Relaxed structures: Al0.1875Ga0.8125N/Al0.75Ga0.25N on GaN(0001)

Each layer is strained to the substrate's lattice, and an alloy is one quasirandom cell.

A superlattice of the two layers (Al22Ga26N48), relaxed in r2SCAN:
96
Lattice="6.364 0 0 -3.182 5.5114 0 0 0 30.3351" pbc="T T T"
N -0.001 1.834 0.609
N 3.18 1.88 0.621
N -1.631 4.575 0.629
N 1.627 4.575 0.687
Ga 1.592 0.919 1.245
Ga 4.769 0.927 1.256
Ga -0.009 3.672 1.251
Al 3.187 3.671 1.254
N 1.591 0.919 3.203
N 4.772 0.922 3.209
N -0.003 3.674 3.209
N 3.185 3.673 3.157
Ga 0.001 1.836 3.831
Ga 3.181 1.843 3.823
Ga -1.597 4.592 3.825
Ga 1.597 4.591 3.818
N 0.001 1.835 5.789
N 3.181 1.838 5.781
N -1.593 4.596 5.788
N 1.593 4.595 5.784
Ga 1.593 0.922 6.421
Ga 4.771 0.922 6.418
Ga 0 3.675 6.409
Ga 3.181 3.673 6.412
N 1.594 0.958 8.392
N 4.771 0.958 8.39
N 0 3.637 8.371
N 3.182 3.634 8.366
Al 0 1.836 8.96
Al 3.183 1.838 8.969
Ga -1.593 4.592 8.975
Ga 1.593 4.592 8.975
N 0 1.837 10.855
N 3.183 1.879 10.871
N -1.625 4.572 10.933
N 1.626 4.572 10.933
Ga 1.594 0.926 11.505
Ga 4.771 0.925 11.508
Ga 0.001 3.667 11.522
Al 3.182 3.665 11.514
N 3.182 3.666 13.415
N 1.594 0.922 13.462
N 4.771 0.921 13.466
N 0.001 3.67 13.481
Ga 0.002 1.83 14.097
Ga 3.181 1.841 14.095
Ga -1.6 4.592 14.079
Ga 1.601 4.59 14.084
N -1.63 4.615 16.041
N 0.003 1.792 16.056
N 3.181 1.836 16.07
N 1.63 4.612 16.05
Al 1.593 0.915 16.633
Al 4.773 0.919 16.625
Ga -0.003 3.675 16.62
Al 3.186 3.672 16.624
N 1.592 0.914 18.538
N 4.774 0.955 18.52
N 3.22 3.656 18.514
N -0.034 3.656 18.568
Al 0.001 1.833 19.111
Al 3.183 1.839 19.1
Al -1.595 4.592 19.122
Ga 1.598 4.591 19.125
N 0 1.876 21.001
N 3.182 1.879 20.992
N -1.593 4.553 21.021
N 1.593 4.553 21.079
Ga 1.593 0.92 21.615
Ga 4.771 0.927 21.626
Al -0.006 3.672 21.622
Al 3.188 3.67 21.624
N -0.003 3.672 23.526
N 3.185 3.669 23.521
N 1.593 0.921 23.569
N 4.771 0.923 23.579
Al 0.002 1.839 24.113
Al 3.18 1.842 24.12
Al -1.594 4.59 24.099
Al 1.593 4.588 24.097
N 0.003 1.798 25.999
N 3.179 1.839 26.013
N -1.627 4.614 25.987
N 1.626 4.61 25.991
Al 1.592 0.917 26.583
Al 4.771 0.92 26.574
Ga -0.003 3.676 26.583
Al 3.184 3.673 26.575
N 1.593 0.917 28.487
N 4.771 0.958 28.467
N -0.035 3.658 28.528
N 3.218 3.655 28.463
Al 0 1.83 29.057
Al 3.182 1.841 29.056
Al -1.601 4.596 29.068
Ga 1.6 4.596 29.074
